Relaxed structures from a DFT study of NO adsorbed on bare AlN(10-10)

They can include metastable forms and reference structures, such as a clean host or a free molecule. Learned potentials proposed many of the starting structures, and made any amorphous part.

A slab (Al48N49O, net moment 1 μB), relaxed in r2SCAN+rVV10 with the first 48 atoms held:
98
Lattice="10.556 0 0 -4.6852 8.7729 0 0 0 26" pbc="T T F"
N 8.3 0.931 5.001
N 0.482 2.393 5
N 3.22 3.856 5
N 5.958 5.318 5
N -1.861 6.78 5
N 0.877 8.242 5
Al 1.306 0.851 5.201
Al 4.044 2.313 5.201
Al 6.782 3.775 5.202
Al -1.037 5.237 5.201
Al 1.701 6.699 5.201
Al 4.439 8.161 5.201
Al 6.656 0.716 5.763
N 3.024 0.928 5.84
Al -1.162 2.178 5.763
N 5.762 2.39 5.841
Al 1.576 3.64 5.763
N -2.057 3.853 5.841
Al 4.313 5.102 5.763
N 0.681 5.315 5.84
Al -3.505 6.564 5.763
N 3.419 6.777 5.84
Al -0.767 8.026 5.763
N -4.399 8.239 5.84
N 6.92 0.221 7.64
N -0.898 1.683 7.64
N 1.84 3.146 7.64
N 4.577 4.608 7.64
N -3.241 6.07 7.64
N -0.503 7.532 7.64
Al -0.009 0.019 7.68
Al 2.728 1.482 7.68
Al 5.466 2.944 7.681
Al -2.352 4.406 7.681
Al 0.386 5.868 7.68
Al 3.123 7.33 7.68
Al 5.277 0.003 8.512
N 1.644 0.218 8.535
Al 8.015 1.465 8.512
N 4.381 1.681 8.535
Al 0.197 2.927 8.512
N 7.119 3.143 8.536
Al 2.934 4.389 8.512
N -0.699 4.605 8.535
Al 5.673 5.851 8.512
N 2.038 6.067 8.535
Al -2.146 7.314 8.512
N 4.777 7.529 8.535
Al 1.366 0.737 10.343
N 8.291 0.956 10.324
Al 4.105 2.202 10.344
N 0.472 2.412 10.317
Al 6.843 3.655 10.343
N 3.204 3.877 10.324
Al -0.977 5.125 10.334
N 5.948 5.333 10.326
Al 1.766 6.582 10.342
N -1.871 6.799 10.323
Al 4.497 8.049 10.344
N 0.869 8.258 10.326
Al 6.641 0.752 11.185
N 3.013 0.953 11.208
Al -1.166 2.208 11.196
N 5.75 2.416 11.217
Al 1.552 3.66 11.196
N -2.06 3.882 11.217
Al 4.291 5.135 11.185
N 0.659 5.334 11.216
Al -3.528 6.604 11.174
N 3.404 6.801 11.216
Al -0.788 8.068 11.174
N 6.142 8.262 11.208
N 6.936 0.198 13.027
N -0.884 1.656 13.006
N 1.854 3.119 13.007
Al 8.171 4.363 13.039
N 4.588 4.582 13.026
Al 0.441 5.872 13.039
N -3.227 6.054 13.022
N -0.497 7.511 13.022
Al 2.755 1.459 13.08
Al 5.484 2.907 13.098
Al 3.144 7.295 13.098
Al 5.865 8.757 13.08
Al 5.219 0.12 13.67
Al 7.97 1.578 13.675
Al 2.865 4.489 13.675
Al 5.608 5.964 13.67
Al -2.223 7.459 13.656
N 1.638 0.227 13.837
N 7.135 3.123 13.85
N -0.681 4.573 13.792
N 2.046 6.043 13.85
N 4.394 1.659 13.853
Al 0.217 2.888 13.85
N 4.787 7.506 13.853
N -0.666 4.543 15.249
O -0.033 3.354 15.559

A slab (Al48N49O, net moment 1 μB), relaxed in r2SCAN+rVV10 with the first 48 atoms held:
98
Lattice="10.556 0 0 -4.6852 8.7729 0 0 0 26" pbc="T T F"
N 8.3 0.931 5.001
N 0.482 2.393 5
N 3.22 3.856 5
N 5.958 5.318 5
N -1.861 6.78 5
N 0.877 8.242 5
Al 1.306 0.851 5.201
Al 4.044 2.313 5.201
Al 6.782 3.775 5.202
Al -1.037 5.237 5.201
Al 1.701 6.699 5.201
Al 4.439 8.161 5.201
Al 6.656 0.716 5.763
N 3.024 0.928 5.84
Al -1.162 2.178 5.763
N 5.762 2.39 5.841
Al 1.576 3.64 5.763
N -2.057 3.853 5.841
Al 4.313 5.102 5.763
N 0.681 5.315 5.84
Al -3.505 6.564 5.763
N 3.419 6.777 5.84
Al -0.767 8.026 5.763
N -4.399 8.239 5.84
N 6.92 0.221 7.64
N -0.898 1.683 7.64
N 1.84 3.146 7.64
N 4.577 4.608 7.64
N -3.241 6.07 7.64
N -0.503 7.532 7.64
Al -0.009 0.019 7.68
Al 2.728 1.482 7.68
Al 5.466 2.944 7.681
Al -2.352 4.406 7.681
Al 0.386 5.868 7.68
Al 3.123 7.33 7.68
Al 5.277 0.003 8.512
N 1.644 0.218 8.535
Al 8.015 1.465 8.512
N 4.381 1.681 8.535
Al 0.197 2.927 8.512
N 7.119 3.143 8.536
Al 2.934 4.389 8.512
N -0.699 4.605 8.535
Al 5.673 5.851 8.512
N 2.038 6.067 8.535
Al -2.146 7.314 8.512
N 4.777 7.529 8.535
Al 1.367 0.736 10.345
N 8.291 0.952 10.323
Al 4.105 2.199 10.346
N 0.472 2.412 10.32
Al 6.843 3.657 10.345
N 3.207 3.874 10.323
Al -0.974 5.121 10.345
N 5.947 5.334 10.323
Al 1.765 6.583 10.344
N -1.87 6.797 10.323
Al 4.5 8.047 10.345
N 0.868 8.259 10.322
Al 6.638 0.751 11.176
N 3.012 0.952 11.215
Al -1.174 2.212 11.185
N 5.749 2.415 11.22
Al 1.554 3.669 11.187
N -2.069 3.877 11.218
Al 4.293 5.135 11.177
N 0.668 5.339 11.217
Al -3.525 6.6 11.174
N 3.406 6.8 11.218
Al -0.786 8.063 11.174
N -4.412 8.262 11.215
N 6.931 0.195 13.015
N -0.886 1.66 13.01
N 1.851 3.123 13.01
N 4.591 4.584 13.019
N -3.229 6.046 13.016
N -0.491 7.508 13.015
Al 2.746 1.454 13.091
Al 5.484 2.909 13.099
Al 8.205 4.364 13.08
Al 0.42 5.843 13.079
Al 3.142 7.295 13.096
Al 5.874 8.762 13.09
Al -2.212 7.436 13.646
Al 5.214 0.121 13.654
Al 7.957 1.576 13.651
Al 0.161 2.996 13.739
Al 2.871 4.498 13.657
Al 5.607 5.971 13.655
N -0.686 4.58 13.806
N 1.65 0.205 13.851
N 4.39 1.662 13.859
N 7.131 3.119 13.865
N 2.051 6.046 13.861
N 4.785 7.513 13.858
N 0.177 3.224 15.693
O -0.496 3.083 16.631

A slab (Al48N49O, net moment 1 μB), relaxed in r2SCAN+rVV10 with the first 48 atoms held:
98
Lattice="10.556 0 0 -4.6852 8.7729 0 0 0 26" pbc="T T F"
N 8.3 0.931 5.001
N 0.482 2.393 5
N 3.22 3.856 5
N 5.958 5.318 5
N -1.861 6.78 5
N 0.877 8.242 5
Al 1.306 0.851 5.201
Al 4.044 2.313 5.201
Al 6.782 3.775 5.202
Al -1.037 5.237 5.201
Al 1.701 6.699 5.201
Al 4.439 8.161 5.201
Al 6.656 0.716 5.763
N 3.024 0.928 5.84
Al -1.162 2.178 5.763
N 5.762 2.39 5.841
Al 1.576 3.64 5.763
N -2.057 3.853 5.841
Al 4.313 5.102 5.763
N 0.681 5.315 5.84
Al -3.505 6.564 5.763
N 3.419 6.777 5.84
Al -0.767 8.026 5.763
N -4.399 8.239 5.84
N 6.92 0.221 7.64
N -0.898 1.683 7.64
N 1.84 3.146 7.64
N 4.577 4.608 7.64
N -3.241 6.07 7.64
N -0.503 7.532 7.64
Al -0.009 0.019 7.68
Al 2.728 1.482 7.68
Al 5.466 2.944 7.681
Al -2.352 4.406 7.681
Al 0.386 5.868 7.68
Al 3.123 7.33 7.68
Al 5.277 0.003 8.512
N 1.644 0.218 8.535
Al 8.015 1.465 8.512
N 4.381 1.681 8.535
Al 0.197 2.927 8.512
N 7.119 3.143 8.536
Al 2.934 4.389 8.512
N -0.699 4.605 8.535
Al 5.673 5.851 8.512
N 2.038 6.067 8.535
Al -2.146 7.314 8.512
N 4.777 7.529 8.535
Al 1.368 0.74 10.345
N 8.29 0.95 10.318
Al 4.106 2.193 10.343
N 0.467 2.415 10.324
Al 6.841 3.663 10.335
N 3.211 3.871 10.327
Al -0.972 5.119 10.343
N 5.947 5.337 10.324
Al 1.758 6.587 10.345
N -1.868 6.796 10.327
Al 4.499 8.049 10.343
N 0.868 8.267 10.325
Al 6.652 0.747 11.197
N 3.012 0.954 11.217
Al 9.371 2.199 11.197
N 5.758 2.42 11.217
Al 1.554 3.673 11.186
N 8.477 3.872 11.217
Al 4.29 5.143 11.175
N 0.666 5.339 11.217
Al -3.525 6.607 11.175
N 3.404 6.8 11.208
Al -0.782 8.063 11.186
N -4.41 8.264 11.208
N 6.934 0.195 13.007
N -0.883 1.658 13.007
Al 5.432 2.901 13.039
N 1.85 3.12 13.027
Al -2.297 4.411 13.039
N 4.591 4.592 13.023
N 7.321 6.05 13.023
N -0.487 7.51 13.027
Al 2.746 1.446 13.098
Al 0.406 5.833 13.098
Al 3.127 7.296 13.08
Al -4.668 8.77 13.08
Al 5.233 0.117 13.676
Al 0.128 3.028 13.676
Al 2.87 4.503 13.67
Al 5.595 5.996 13.657
Al -2.204 7.431 13.67
N 7.136 3.112 13.792
N 4.772 7.538 13.838
N 1.656 0.198 13.853
Al 8.036 1.427 13.851
N 4.397 1.661 13.851
N -0.691 4.581 13.85
N 2.049 6.045 13.853
N 7.152 3.083 15.248
O 7.788 1.896 15.559
